Relaxed structures from a DFT study of these cases:
- an O vacancy near the interface of amorphous SiO2 on amorphous InGaZnO4 (model 2)
- an O vacancy with added H near the interface of amorphous SiO2 on amorphous InGaZnO4 (model 2)

They can include metastable forms and reference structures, such as a clean host or a free molecule. Learned potentials proposed many of the starting structures, and made any amorphous part.

A periodic cell (Ga20HIn20O149Si35Zn20, charge +1), relaxed in r2SCAN:
245
Lattice="11 0 0 0 11 0 0 0 26.7144" pbc="T T T"
In 0.003 9.018 0.042
In 8.419 5.796 0.087
Zn 9.032 1.143 0.227
O 6.998 1.447 0.156
O 3.527 9.046 0.156
O 7.259 3.949 0.522
Zn 10.739 3.501 0.592
O 6.721 6.911 0.737
O 6.792 9.482 0.902
Zn 5.894 0.174 0.977
O 9.748 10.523 0.978
Ga 2.545 10.502 1.106
Zn 2.666 7.556 1.24
O 9.736 7.773 1.255
Zn 2.375 2.519 1.7
O 3.957 6.231 1.673
O 4.225 0.049 1.796
O 9.566 2.399 1.807
O 1.439 9.158 1.822
O 1.038 4.057 1.995
O 9.086 5.311 2.088
O 1.615 0.831 2.161
In 8.497 9.196 2.228
Zn 10.721 6.54 2.325
Zn 10.564 0.686 2.436
In 7.889 3.428 2.555
In 5.723 6.644 2.57
O 3.557 3.305 2.928
O 1.487 6.811 2.968
In 2.84 5.21 3.154
O 6.603 1.98 3.329
O 7.471 7.631 3.444
Ga 4.548 10.262 3.465
O 8.943 10.774 3.522
O 6.752 5.052 3.628
Ga 1.617 8.578 3.645
In 0.034 3.549 3.728
O 3.522 8.754 3.718
Ga 8.493 5.971 3.817
O 6.348 10.174 3.754
Zn 4.819 2.373 3.993
Zn 1.894 0.79 4.247
O 0.153 1.605 4.274
Ga 7.375 0.639 4.361
O 9.144 4.045 4.384
O 4.432 6.246 4.395
O 10.067 6.742 4.391
O 3.825 0.623 4.487
O 0.886 9.984 4.643
O 1.559 4.568 5.047
Zn 6.876 8.677 5.085
Zn 10.079 0.065 5.156
Ga 5.721 5.133 5.304
Ga 3.729 7.711 5.439
O 8.592 1.296 5.621
O 4.577 3.616 5.58
O 1.791 7.781 5.559
In 0.323 6.238 5.978
O 5.023 9.023 5.973
Ga 2.779 3.576 6.147
O 6.671 6.699 6.092
O 8.292 9.571 6.106
O 6.119 0.946 6.239
O 2.371 1.764 6.365
In 9.018 3.184 6.368
O 7.043 4.194 6.395
In 4.23 0.104 6.519
Ga 1.053 9.441 6.497
O 9.575 5.289 7.013
O 4.04 6.666 7
O 10.973 10.955 6.955
Zn 6.105 2.669 7.197
Zn 7.781 0.326 7.259
Ga 7.777 5.733 7.254
O 2.648 9.878 7.299
O 10.848 3.021 7.397
Ga 0.848 1.483 7.454
Zn 5.618 7.761 7.455
O 10.83 8.335 7.581
Ga 9.007 8.83 7.581
O 2.905 4.085 7.906
O 1.188 6.065 7.963
O 8.021 2.172 8.112
Ga 3.055 5.921 8.321
O 8.112 7.37 8.275
Zn 10.858 4.608 8.543
O 4.365 0.629 8.616
O 8.182 9.989 8.833
Zn 3.29 2.481 8.932
O 5.463 3.101 8.955
O 7.432 5.058 9.109
O 5.35 8.671 9.066
O 1.545 1.597 9.175
Ga 0.604 7.519 9.204
In 3.526 9.67 9.161
O 2.495 7.669 9.593
Ga 8.62 6.319 9.733
Ga 8.659 2.338 9.795
O 4.295 5.815 9.773
O 10.416 6.161 9.817
O 9.932 1.022 9.936
Ga 5.738 4.647 9.895
Zn 9.632 10.218 10.12
In 5.391 1.418 10.316
O 10.072 3.519 10.434
In 6.85 8.968 10.417
Ga 0.366 2.018 10.505
O 0.024 8.9 10.522
O 3.831 2.678 10.861
H 1.359 3.839 10.969
O 3.256 10.517 11.01
O 7.387 2.049 11.129
Ga 3.716 7.073 11.133
O 8.002 7.189 11.193
O 5.891 10.673 11.341
Ga 2.787 3.854 11.698
O 6.059 4.77 11.711
O 8.484 9.728 11.706
In 1.403 10.06 11.727
O 5.349 7.902 11.862
Zn 10.302 4.668 12.023
O 0.8 1.14 12.059
O 3.081 5.65 12.25
O 2.734 8.246 12.331
In 9.659 8.072 12.383
In 7.419 0.342 12.621
Zn 7.029 3.386 12.632
O 10.815 6.372 12.636
In 4.297 9.726 12.737
In 6.735 6.434 12.771
Zn 1.505 6.992 13.163
O 8.284 4.708 13.416
O 0.304 9.076 13.385
O 2.69 3.376 13.465
O 6.152 1.975 13.556
O 10.475 3.479 13.708
O 2.393 10.584 13.77
O 8.953 0.751 13.852
In 1.046 2.052 13.892
O 8.206 7.516 13.9
O 5.64 10.579 14.119
In 3.516 5.073 14.29
O 5.346 6.213 14.41
Si 1.148 9.901 14.53
Si 9.257 4.091 14.614
Si 5.596 1.075 14.793
O 0.158 0.103 15.025
Si 9.511 0.022 15.147
O 2.187 6.512 15.072
O 4.123 1.511 15.287
O 8.968 9.517 15.3
O 8.311 3.067 15.438
Si 8.188 8.121 15.408
O 4.057 8.234 15.579
Si 5.332 7.24 15.706
O 1.64 2.492 15.757
O 9.856 5.077 15.768
O 6.617 8.177 15.813
O 1.503 8.961 15.778
O 6.591 1.204 16.075
Si 2.557 7.775 16.052
Si 3.157 2.434 16.185
O 3.9 3.992 16.174
O 9.171 0.805 16.507
Si 7.99 1.899 16.515
O 8.899 7.294 16.575
O 5.112 6.229 16.95
Si 9.408 5.868 17.121
Si 4.662 4.761 17.454
O 2.595 7.521 17.629
O 3.175 1.989 17.718
O 5.924 3.904 17.892
O 8.223 5.106 17.911
O 8 2.465 18.019
O 10.575 6.157 18.193
O 0.754 0.807 18.422
Si 7.41 3.865 18.547
O 3.631 4.866 18.66
Si 2.016 1.795 18.826
Si 2.596 7.937 19.201
O 1.397 3.213 19.286
O 9.865 9.793 19.258
O 3.004 9.477 19.448
Si 10.858 0.065 19.573
Si 10.873 6.565 19.745
O 1.143 7.555 19.766
O 2.886 1.098 20.004
O 3.657 7.064 20.031
O 7.394 3.89 20.151
Si 3.806 5.471 20.167
O 9.934 1.153 20.363
O 9.7 7.445 20.448
Si 2.561 10.609 20.537
O 0.148 5.177 20.552
Si 9.292 9.008 20.609
O 0.964 10.502 20.628
Si 1.272 4.011 20.692
O 5.277 5.252 20.715
O 7.7 9.065 20.964
O 2.675 4.749 21.055
Si 6.499 4.459 21.384
Si 9.393 0.607 21.802
O 0.999 2.877 21.808
O 9.824 9.996 21.84
O 7.77 0.555 21.894
O 3.192 10.466 21.987
O 5.863 3.253 22.245
Si 7.241 10.027 22.222
O 7.339 5.484 22.27
O 5.651 9.881 22.32
O 10.038 1.529 22.955
Si 4.401 10.61 23.026
Si 0.465 2.268 23.197
O 4.87 1.108 23.383
O 9.624 4.992 23.409
O 8.818 7.413 23.366
Si 8.266 5.889 23.527
Si 5.308 2.635 23.611
O 7.846 9.748 23.709
O 1.388 1.211 24.033
O 3.956 3.371 24.184
O 0.477 3.479 24.252
O 0.946 6.009 24.284
Si 8.874 8.679 24.376
O 3.889 9.923 24.386
Si 10.783 4.898 24.504
O 6.468 2.82 24.744
O 3.215 7.351 24.812
O 10.316 9.179 24.826
O 7.564 5.647 24.932
Si 2.06 6.371 25.399
O 5.581 8.32 25.448
Si 4 8.661 25.377
Si 1.216 1.256 25.658
Si 3.472 3.523 25.717
O 8.164 8.202 25.787
O 2.755 4.955 25.923
O 10.243 4.914 26.056
O 10.795 1.817 26.203
O 2.393 2.352 26.256
O 1.539 10.796 26.267
Si 6.381 2.907 26.364
Si 6.739 8.255 26.538
O 1.304 7.142 26.606
O 4.774 3.175 26.666

A periodic cell (Ga20HIn20O149Si35Zn20, charge +1), relaxed in r2SCAN:
245
Lattice="11 0 0 0 11 0 0 0 26.7144" pbc="T T T"
In 10.983 9.027 0.048
O 6.973 1.449 0.147
In 8.397 5.788 0.085
Zn 9.011 1.147 0.217
O 3.516 9.045 0.159
O 7.236 3.953 0.533
Zn 10.71 3.504 0.61
O 6.71 6.909 0.748
Zn 5.87 0.166 0.948
O 6.778 9.48 0.906
O 9.729 10.533 0.984
Ga 2.531 10.513 1.093
Zn 2.65 7.556 1.236
O 9.722 7.788 1.272
Zn 2.341 2.553 1.698
O 3.942 6.233 1.694
O 4.212 0.054 1.787
O 9.524 2.395 1.79
O 1.425 9.173 1.812
O 0.997 4.074 2.02
O 1.603 0.849 2.14
O 9.06 5.319 2.092
In 8.483 9.209 2.243
Zn 10.702 6.536 2.325
Zn 10.547 0.716 2.426
In 7.873 3.433 2.564
In 5.704 6.658 2.584
O 1.469 6.827 2.949
O 3.501 3.313 2.97
In 2.817 5.234 3.183
O 6.583 2 3.358
O 7.447 7.641 3.456
Ga 4.534 10.265 3.453
O 8.928 10.788 3.538
O 6.728 5.063 3.645
Ga 1.607 8.588 3.63
O 3.512 8.756 3.712
In 0.036 3.598 3.794
Ga 8.47 5.983 3.818
O 6.329 10.181 3.768
Zn 4.796 2.388 4.007
Zn 1.891 0.81 4.207
O 0.15 1.628 4.254
Ga 7.355 0.645 4.374
O 9.115 4.058 4.391
O 4.409 6.252 4.426
O 10.045 6.738 4.401
O 3.814 0.629 4.477
O 0.888 10.009 4.619
Zn 10.078 0.115 5.149
O 1.526 4.625 5.086
Zn 6.844 8.682 5.106
Ga 5.703 5.133 5.318
Ga 3.692 7.712 5.457
O 1.77 7.783 5.544
O 8.573 1.309 5.634
O 4.548 3.628 5.605
O 4.989 9.015 5.984
Ga 2.747 3.603 6.149
In 0.242 6.335 6.06
O 6.622 6.728 6.121
O 8.239 9.557 6.141
O 6.104 0.959 6.266
O 2.38 1.779 6.372
In 8.948 3.218 6.368
O 6.998 4.22 6.434
In 4.216 0.1 6.504
Ga 1.053 9.484 6.46
O 10.962 10.978 6.948
O 9.508 5.324 7.074
O 3.939 6.678 7.055
Zn 6.076 2.674 7.24
Zn 7.788 0.347 7.266
O 10.828 3.013 7.293
Ga 7.706 5.804 7.312
O 2.646 9.867 7.282
Ga 0.85 1.498 7.445
O 10.834 8.314 7.432
Zn 5.547 7.744 7.47
Ga 9.024 8.831 7.593
O 2.791 4.111 7.912
O 8.01 2.223 8.139
O 1.019 6.084 8.151
Ga 2.926 5.937 8.37
O 8.171 7.394 8.397
Zn 10.847 4.532 8.48
O 4.342 0.579 8.605
O 8.369 10.12 8.814
Zn 3.265 2.477 8.9
O 5.311 3.029 8.999
O 7.15 5.239 9.066
O 5.412 8.644 9.091
In 3.551 9.624 9.145
O 1.509 1.641 9.171
Ga 0.624 7.784 9.189
O 2.539 7.681 9.567
Ga 8.606 2.625 9.807
Ga 5.635 4.63 9.827
Ga 8.707 6.124 9.82
O 4.114 5.676 9.852
O 9.477 4.354 10.028
O 0.489 9.556 9.996
Zn 9.839 10.588 10.034
O 10.286 7.076 10.222
In 5.318 1.261 10.348
In 7.082 8.873 10.263
O 9.962 1.493 10.367
Ga 0.58 2.438 10.566
O 3.629 2.421 10.96
O 3.481 10.493 11.04
O 7.308 2.11 11.074
Ga 3.68 7.03 11.161
O 7.843 6.995 11.216
O 6.09 10.54 11.279
O 8.733 9.647 11.532
In 1.57 9.989 11.682
H 2.325 1.476 11.767
O 5.651 4.527 11.772
Zn 10.904 4.534 11.761
Ga 3.747 3.925 11.93
O 5.296 7.781 11.905
O 1.368 1.275 11.998
In 9.658 7.838 12.242
O 3.087 5.633 12.334
O 2.696 8.202 12.294
In 7.594 0.306 12.44
Zn 6.992 3.301 12.664
O 10.85 6.174 12.733
In 4.422 9.599 12.742
In 6.667 6.359 12.825
Zn 1.449 7.02 13.202
O 0.319 9.024 13.296
O 8.081 4.7 13.444
O 6.14 1.813 13.471
O 2.989 3.36 13.535
O 10.399 3.462 13.653
O 2.464 10.475 13.707
O 8.99 0.774 13.764
In 1.091 2.262 13.879
O 8.207 7.52 13.861
O 5.651 10.449 14.164
Si 1.164 9.884 14.44
Si 9.192 4.125 14.544
In 3.418 5.152 14.452
O 5.31 6.207 14.471
Si 5.639 0.961 14.767
O 0.202 0.142 14.855
Si 9.557 0.044 15.059
O 2.105 6.577 15.145
O 4.193 1.458 15.319
O 8.989 9.55 15.25
O 8.286 3.08 15.398
Si 8.211 8.145 15.358
O 4.052 8.238 15.613
O 1.718 2.566 15.738
O 9.818 5.101 15.699
Si 5.341 7.257 15.749
O 6.64 8.176 15.802
O 1.483 9.025 15.763
O 6.668 1.135 16.022
Si 2.534 7.85 16.093
Si 3.236 2.417 16.18
O 3.958 3.983 16.217
O 9.264 0.856 16.415
Si 8.03 1.895 16.466
O 8.924 7.325 16.538
O 5.127 6.252 17.003
Si 9.414 5.887 17.073
Si 4.698 4.77 17.493
O 3.179 1.95 17.706
O 2.58 7.594 17.663
O 5.952 3.906 17.923
O 8.249 5.107 17.883
O 8.029 2.459 17.977
O 10.587 6.172 18.151
O 0.757 0.802 18.423
Si 7.454 3.858 18.532
O 3.635 4.867 18.672
Si 2.022 1.789 18.82
Si 2.589 7.953 19.247
O 1.406 3.213 19.269
O 9.87 9.792 19.252
O 3.009 9.484 19.513
Si 10.855 0.068 19.574
Si 10.862 6.564 19.715
O 1.131 7.555 19.786
O 2.886 1.111 20.013
O 7.43 3.891 20.141
O 3.651 7.059 20.053
Si 3.803 5.466 20.181
O 9.917 1.151 20.354
O 9.679 7.438 20.414
O 0.134 5.17 20.513
Si 9.281 9.002 20.595
O 0.955 10.526 20.646
Si 2.553 10.635 20.572
Si 1.262 4.009 20.675
O 5.28 5.231 20.708
O 7.688 9.062 20.952
O 2.662 4.747 21.058
Si 6.516 4.451 21.369
Si 9.381 0.602 21.794
O 0.975 2.878 21.792
O 9.81 9.989 21.83
O 7.759 0.55 21.887
O 3.171 10.515 22.028
O 5.884 3.246 22.238
Si 7.226 10.023 22.211
O 7.338 5.488 22.259
O 5.634 9.888 22.306
O 10.027 1.525 22.947
Si 4.404 10.625 23.041
Si 0.451 2.27 23.187
O 4.895 1.115 23.405
O 9.609 4.987 23.41
O 8.816 7.413 23.367
Si 8.257 5.89 23.524
Si 5.319 2.648 23.611
O 7.825 9.738 23.701
O 1.375 1.218 24.026
O 3.959 3.38 24.174
O 0.467 3.482 24.241
O 0.925 6.013 24.283
Si 8.859 8.68 24.377
O 3.905 9.934 24.403
Si 10.768 4.897 24.505
O 6.47 2.848 24.748
O 3.194 7.366 24.802
O 10.296 9.191 24.831
O 7.547 5.652 24.927
Si 2.044 6.381 25.392
Si 3.991 8.661 25.381
O 5.568 8.302 25.456
Si 1.201 1.267 25.651
Si 3.461 3.532 25.705
O 8.15 8.2 25.788
O 2.749 4.967 25.911
O 10.227 4.91 26.058
O 10.782 1.825 26.202
O 2.376 2.368 26.247
O 1.53 10.805 26.255
Si 6.364 2.915 26.367
Si 6.728 8.249 26.545
O 1.289 7.148 26.602
O 4.756 3.182 26.662

A periodic cell (Ga20HIn20O149Si35Zn20, charge +1), relaxed in r2SCAN:
245
Lattice="11 0 0 0 11 0 0 0 26.7144" pbc="T T T"
In 8.4 5.791 0.078
In 10.992 9.043 0.056
Zn 9.023 1.171 0.232
O 6.985 1.46 0.168
O 3.53 9.06 0.162
O 7.248 3.959 0.533
Zn 10.732 3.525 0.606
O 6.713 6.911 0.744
Zn 5.882 0.166 0.95
O 6.794 9.486 0.901
O 9.742 10.556 0.988
Ga 2.543 10.528 1.103
Zn 2.661 7.572 1.236
O 9.734 7.819 1.29
Zn 2.361 2.56 1.711
O 3.952 6.246 1.687
O 4.225 0.072 1.79
O 9.551 2.424 1.803
O 1.438 9.187 1.815
O 1.025 4.093 2.01
O 9.077 5.341 2.091
O 1.62 0.86 2.159
Zn 10.712 6.566 2.334
In 8.491 9.238 2.25
Zn 10.569 0.732 2.435
In 7.891 3.454 2.571
In 5.716 6.67 2.582
O 3.503 3.321 3
O 1.481 6.846 2.957
In 2.829 5.25 3.175
O 6.605 2.029 3.377
O 7.459 7.658 3.453
Ga 4.559 10.283 3.455
O 8.943 10.822 3.535
O 6.75 5.082 3.643
Ga 1.626 8.61 3.631
O 3.533 8.772 3.704
In 0.051 3.613 3.773
Ga 8.487 6.007 3.82
O 6.358 10.206 3.757
Zn 4.818 2.408 4.025
Zn 1.921 0.847 4.239
O 0.167 1.653 4.268
Ga 7.373 0.673 4.396
O 9.145 4.088 4.4
O 4.431 6.266 4.413
O 10.053 6.767 4.42
O 3.852 0.64 4.492
O 0.916 10.032 4.621
Zn 10.094 0.109 5.141
O 1.528 4.657 5.086
Zn 6.875 8.698 5.1
Ga 5.728 5.157 5.321
Ga 3.718 7.728 5.44
O 1.796 7.805 5.547
O 8.616 1.336 5.642
O 4.572 3.658 5.614
O 5.022 9.028 5.963
Ga 2.764 3.642 6.131
In 0.267 6.359 6.068
O 6.642 6.74 6.132
O 8.285 9.581 6.106
O 6.157 0.982 6.253
O 2.378 1.822 6.315
In 9.002 3.242 6.373
O 7.041 4.24 6.415
In 4.288 0.087 6.507
Ga 1.089 9.5 6.461
O 10.979 10.985 6.938
O 3.965 6.693 7.029
O 9.548 5.334 7.114
Zn 6.133 2.703 7.244
Zn 7.837 0.388 7.271
Ga 7.729 5.806 7.323
O 2.681 9.905 7.281
Ga 0.876 1.506 7.399
O 10.849 3.022 7.385
O 10.862 8.329 7.431
Zn 5.559 7.767 7.474
Ga 9.047 8.848 7.565
O 2.802 4.13 7.905
O 8.049 2.276 8.137
O 1.055 6.106 8.174
Ga 2.972 5.964 8.36
O 8.186 7.418 8.361
Zn 10.877 4.578 8.508
O 4.409 0.633 8.596
Zn 3.362 2.494 8.815
O 8.377 10.14 8.782
O 5.416 3.092 8.999
O 1.648 1.508 9.083
O 7.269 5.199 9.091
O 5.417 8.737 9.051
Ga 0.651 7.824 9.202
In 3.545 9.708 9.174
O 2.561 7.729 9.554
Ga 8.62 2.693 9.807
O 4.187 5.76 9.811
Ga 8.728 6.211 9.813
Ga 5.684 4.669 9.912
O 0.497 9.587 10.003
Zn 9.833 10.589 10.014
O 9.989 1.524 10.202
O 9.582 4.364 10.216
O 10.317 7.104 10.236
In 7.057 8.98 10.25
In 5.344 1.359 10.372
Ga 0.723 1.975 10.552
O 3.685 2.577 10.818
H 1.19 3.596 10.977
O 7.373 2.152 11.104
Ga 3.657 7.061 11.131
O 3.458 10.534 11.071
O 7.861 7.134 11.174
O 6.085 10.627 11.279
O 8.723 9.751 11.518
Ga 2.838 3.828 11.72
In 1.542 10.057 11.733
O 5.925 4.733 11.758
O 5.248 7.855 11.877
O 0.943 1.077 12.111
Zn 10.09 4.681 12.134
O 2.954 5.613 12.225
In 9.638 7.968 12.253
O 2.657 8.203 12.306
In 7.589 0.368 12.472
Zn 6.944 3.379 12.675
In 6.637 6.451 12.744
In 4.363 9.627 12.767
O 10.729 6.294 12.851
Zn 1.434 6.966 13.176
O 0.269 9.06 13.286
O 8.266 4.662 13.432
O 6.178 1.857 13.507
O 2.662 3.34 13.464
O 10.415 3.384 13.695
O 8.137 7.549 13.824
O 2.422 10.468 13.806
O 8.977 0.708 13.851
In 1.018 2.004 13.935
O 5.633 10.478 14.145
In 3.468 5.041 14.301
O 5.293 6.174 14.412
Si 1.117 9.818 14.482
Si 9.227 4.021 14.637
Si 5.614 0.981 14.762
O 0.161 0.041 15.008
O 2.154 6.45 15.087
Si 9.513 10.965 15.148
O 4.152 1.487 15.254
O 8.959 9.47 15.326
O 8.25 3.019 15.444
Si 8.153 8.082 15.355
O 4.011 8.195 15.572
Si 5.295 7.21 15.704
O 1.409 8.857 15.734
O 1.663 2.456 15.77
O 9.875 4.966 15.794
O 6.587 8.138 15.792
Si 2.512 7.728 16.048
O 6.595 1.115 16.059
Si 3.188 2.383 16.177
O 3.907 3.952 16.169
O 9.188 0.78 16.494
Si 7.97 1.835 16.518
O 8.852 7.19 16.482
O 5.093 6.203 16.953
Si 9.402 5.814 17.105
Si 4.66 4.729 17.449
O 2.564 7.51 17.628
O 3.199 1.933 17.711
O 5.926 3.878 17.885
O 8.244 5.044 17.926
O 7.972 2.401 18.023
O 10.556 6.18 18.17
O 0.763 0.779 18.421
Si 7.407 3.815 18.548
O 3.628 4.829 18.655
Si 2.031 1.764 18.817
Si 2.585 7.918 19.201
O 1.412 3.186 19.27
O 9.865 9.777 19.264
O 2.999 9.456 19.456
Si 10.862 0.047 19.575
Si 10.86 6.553 19.73
O 1.136 7.535 19.775
O 2.892 1.076 20.006
O 3.657 7.041 20.011
O 7.382 3.849 20.153
Si 3.802 5.45 20.155
O 9.94 1.139 20.362
O 9.693 7.43 20.45
O 0.134 5.149 20.511
Si 2.561 10.59 20.543
Si 9.29 8.995 20.616
O 0.964 10.487 20.635
Si 1.267 3.993 20.669
O 5.272 5.232 20.706
O 2.663 4.74 21.043
O 7.698 9.057 20.974
Si 6.496 4.446 21.38
Si 9.398 0.598 21.803
O 0.991 2.869 21.796
O 9.824 9.985 21.845
O 7.775 0.55 21.898
O 3.189 10.453 21.995
Si 7.242 10.025 22.229
O 5.859 3.255 22.258
O 7.342 5.48 22.251
O 5.652 9.889 22.327
O 10.041 1.524 22.955
Si 4.399 10.614 23.031
Si 0.464 2.273 23.193
O 4.856 1.117 23.386
O 9.619 4.994 23.404
O 8.812 7.412 23.367
Si 8.258 5.886 23.518
Si 5.297 2.64 23.621
O 7.842 9.744 23.719
O 1.389 1.226 24.038
O 3.948 3.382 24.194
O 0.476 3.491 24.241
O 0.936 6.022 24.287
Si 8.871 8.674 24.382
O 3.894 9.933 24.397
Si 10.777 4.906 24.501
O 6.453 2.823 24.758
O 3.208 7.365 24.817
O 10.31 9.18 24.836
O 7.549 5.639 24.919
Si 2.049 6.389 25.402
Si 4 8.669 25.384
O 5.58 8.322 25.454
Si 1.209 1.277 25.663
Si 3.462 3.542 25.725
O 8.164 8.184 25.792
O 2.746 4.974 25.929
O 10.233 4.923 26.052
O 10.79 1.842 26.207
O 2.383 2.374 26.266
O 1.534 10.816 26.269
Si 6.367 2.918 26.377
Si 6.739 8.254 26.544
O 1.294 7.16 26.609
O 4.761 3.196 26.681

A periodic cell (Ga20HIn20O149Si35Zn20, charge +3), relaxed in r2SCAN:
245
Lattice="11 0 0 0 11 0 0 0 26.7144" pbc="T T T"
O 7.011 1.361 0.036
In 8.39 5.709 0.07
In 10.995 8.967 0.052
O 3.536 9.051 0.174
O 7.348 3.824 0.543
Zn 10.763 3.52 0.694
Zn 5.852 0.099 0.837
O 6.726 6.837 0.758
O 6.746 9.412 0.918
O 9.628 10.507 0.858
Ga 2.554 10.508 1.111
Zn 2.702 7.541 1.243
O 9.774 7.832 1.368
Zn 2.418 2.549 1.71
O 3.976 6.207 1.72
O 4.221 0.1 1.778
O 1.441 9.2 1.828
O 9.83 2.466 2.139
O 1.106 4.085 2.083
O 9.11 5.311 2.104
Zn 10.527 0.605 2.201
O 1.526 0.892 2.245
In 8.459 9.214 2.259
Zn 10.751 6.534 2.354
In 8.001 3.423 2.622
In 5.746 6.625 2.606
O 1.52 6.837 2.97
O 3.535 3.266 3.051
In 2.843 5.21 3.193
O 6.694 2.012 3.393
Ga 4.631 10.272 3.429
O 7.487 7.627 3.471
O 9.076 10.818 3.503
Ga 1.681 8.592 3.626
O 6.831 5.051 3.667
O 3.595 8.765 3.702
O 6.444 10.198 3.728
In 0.103 3.402 3.783
Ga 8.55 5.984 3.839
Zn 4.896 2.38 4.02
Zn 1.961 0.772 4.186
Ga 7.454 0.658 4.409
O 4.497 6.236 4.445
O 3.896 0.611 4.478
O 9.257 4.054 4.479
O 10.082 6.777 4.461
O 0.976 10.015 4.62
Zn 10.189 0.037 5.136
O 0.517 1.814 5.061
O 1.63 4.635 5.139
Zn 6.929 8.666 5.099
Ga 5.836 5.137 5.33
Ga 3.785 7.711 5.444
O 1.855 7.782 5.545
O 4.715 3.644 5.632
O 8.732 1.274 5.66
In 0.363 6.295 6.023
O 5.115 8.991 5.964
Ga 2.925 3.679 6.144
O 8.347 9.532 6.11
O 6.25 0.939 6.217
O 6.719 6.678 6.184
In 9.104 3.152 6.436
O 7.158 4.175 6.437
In 4.368 0.071 6.492
Ga 1.153 9.426 6.474
O 2.786 1.849 6.567
O 0.05 10.894 6.957
Ga 1.053 1.422 7.107
O 9.693 5.166 7.118
O 4 6.702 7.067
Zn 6.188 2.653 7.231
O 2.777 9.842 7.24
Zn 7.88 0.299 7.279
Ga 7.843 5.714 7.325
O 10.905 8.262 7.443
Zn 5.622 7.74 7.486
Ga 9.085 8.759 7.565
O 2.83 4.127 7.934
O 10.958 2.773 7.992
O 8.104 2.189 8.161
O 1.146 6.131 8.227
Ga 3.034 5.926 8.379
O 8.301 7.273 8.358
O 4.58 0.542 8.613
Zn 10.98 4.634 8.566
Zn 3.36 2.38 8.712
O 8.339 9.999 8.792
O 1.785 1.146 8.967
O 5.4 3.04 8.972
O 7.335 5.085 9.118
O 5.41 8.631 9.113
Ga 0.662 7.783 9.221
In 3.59 9.739 9.159
O 2.579 7.827 9.689
Ga 0.421 1.981 9.754
Ga 5.704 4.641 9.806
Ga 8.579 2.62 9.861
O 4.21 5.748 9.856
Ga 8.771 6.117 9.861
O 0.43 9.545 10.007
Zn 9.722 10.437 10.078
O 9.646 4.276 10.189
O 10.355 7.016 10.273
In 7.028 8.868 10.329
In 5.279 1.348 10.44
O 9.864 1.348 10.404
O 3.612 2.666 10.834
O 7.315 2.151 11.146
H 2.093 2.736 11.137
O 3.485 10.657 11.105
O 7.859 6.964 11.232
Ga 3.695 7.147 11.157
O 1.093 2.858 11.318
O 6.109 10.607 11.327
O 8.652 9.623 11.579
In 1.587 9.971 11.61
O 5.686 4.585 11.762
Ga 3.792 4.131 11.887
Zn 10.491 4.648 11.934
O 5.36 7.817 11.863
O 3.041 5.796 12.3
In 9.59 7.843 12.324
O 2.804 8.412 12.415
In 7.617 0.338 12.546
Zn 6.944 3.332 12.744
In 4.59 9.641 12.673
O 10.837 6.248 12.844
In 6.637 6.353 12.857
Zn 1.447 7.163 13.207
O 0.259 8.968 13.213
O 1.252 0.274 13.303
O 3 3.486 13.446
O 8.085 4.734 13.443
O 6.086 1.816 13.468
In 1.123 2.384 13.506
O 10.316 3.472 13.539
O 9.048 0.573 13.91
O 8.074 7.574 13.899
O 5.623 10.476 14.212
Si 0.801 10.055 14.332
Si 9.169 4.096 14.549
In 3.256 5.21 14.514
O 5.241 6.067 14.463
Si 5.531 1.004 14.781
O 2.114 6.834 15.085
O 2.09 9.472 15.1
O 4.009 1.397 15.178
O 8.252 3.014 15.315
Si 9.224 10.856 15.343
O 1.514 2.412 15.477
Si 8.087 8.035 15.467
O 8.206 9.622 15.493
O 10.755 10.371 15.474
O 4.262 8.285 15.56
O 9.837 5.009 15.712
Si 5.255 7.039 15.8
Si 2.667 8.181 15.88
O 6.466 1.309 16.075
Si 2.986 2.293 16.052
O 3.665 3.862 16.2
O 6.707 7.541 16.151
O 9.241 7.388 16.371
Si 7.886 1.979 16.515
O 9.005 0.836 16.585
O 4.511 6.141 16.92
Si 9.495 5.927 17.028
O 6.015 4.075 17.437
Si 4.522 4.599 17.422
O 2.361 8.146 17.445
O 2.935 1.814 17.568
O 8.221 5.324 17.828
O 7.985 2.663 17.967
O 10.642 6.129 18.134
O 0.621 0.79 18.443
Si 7.348 4.083 18.383
Si 1.906 1.749 18.804
O 3.869 4.43 18.854
Si 2.526 8.024 19.067
O 1.354 3.199 19.267
O 9.787 9.783 19.3
O 3.589 6.903 19.498
Si 10.783 0.043 19.618
O 3.058 9.429 19.641
Si 10.855 6.557 19.701
O 1.13 7.548 19.708
O 2.825 1.085 19.96
O 7.065 4.147 19.956
Si 3.758 5.442 20.139
O 9.882 1.13 20.435
O 9.676 7.423 20.414
O 0.052 5.157 20.51
Si 9.248 8.972 20.642
O 0.927 10.484 20.639
Si 2.526 10.627 20.595
Si 1.196 4.013 20.664
O 2.549 4.843 21.011
O 5.098 5.497 21
O 7.661 9.016 21.024
Si 6.381 4.598 21.366
O 0.952 2.892 21.814
Si 9.365 0.562 21.87
O 9.792 9.948 21.887
O 7.745 0.514 21.984
O 3.133 10.605 22.068
O 5.844 3.313 22.202
O 7.392 5.482 22.227
O 5.597 9.875 22.336
Si 7.193 9.986 22.267
O 10.033 1.489 23.018
Si 4.389 10.658 23.055
Si 0.454 2.26 23.206
O 4.924 1.138 23.402
O 8.858 7.374 23.401
O 9.62 4.94 23.455
Si 8.272 5.856 23.523
Si 5.329 2.678 23.58
O 7.781 9.677 23.765
O 1.38 1.214 24.068
O 3.968 3.382 24.192
O 0.485 3.452 24.292
O 0.93 5.992 24.328
Si 8.857 8.641 24.403
O 3.92 9.965 24.438
Si 10.783 4.867 24.543
O 6.496 2.87 24.714
O 3.181 7.385 24.814
O 7.535 5.613 24.918
O 10.276 9.213 24.862
Si 2.063 6.372 25.413
Si 4.003 8.668 25.384
O 5.569 8.261 25.469
Si 1.201 1.296 25.683
Si 3.498 3.535 25.724
O 8.175 8.131 25.827
O 2.795 4.974 25.943
O 10.249 4.875 26.106
O 10.756 1.825 26.263
O 2.382 2.389 26.299
Si 6.412 2.87 26.332
O 1.517 10.848 26.33
Zn 8.982 0.984 26.573
O 1.312 7.133 26.639
Si 6.733 8.179 26.551
O 4.808 3.151 26.666
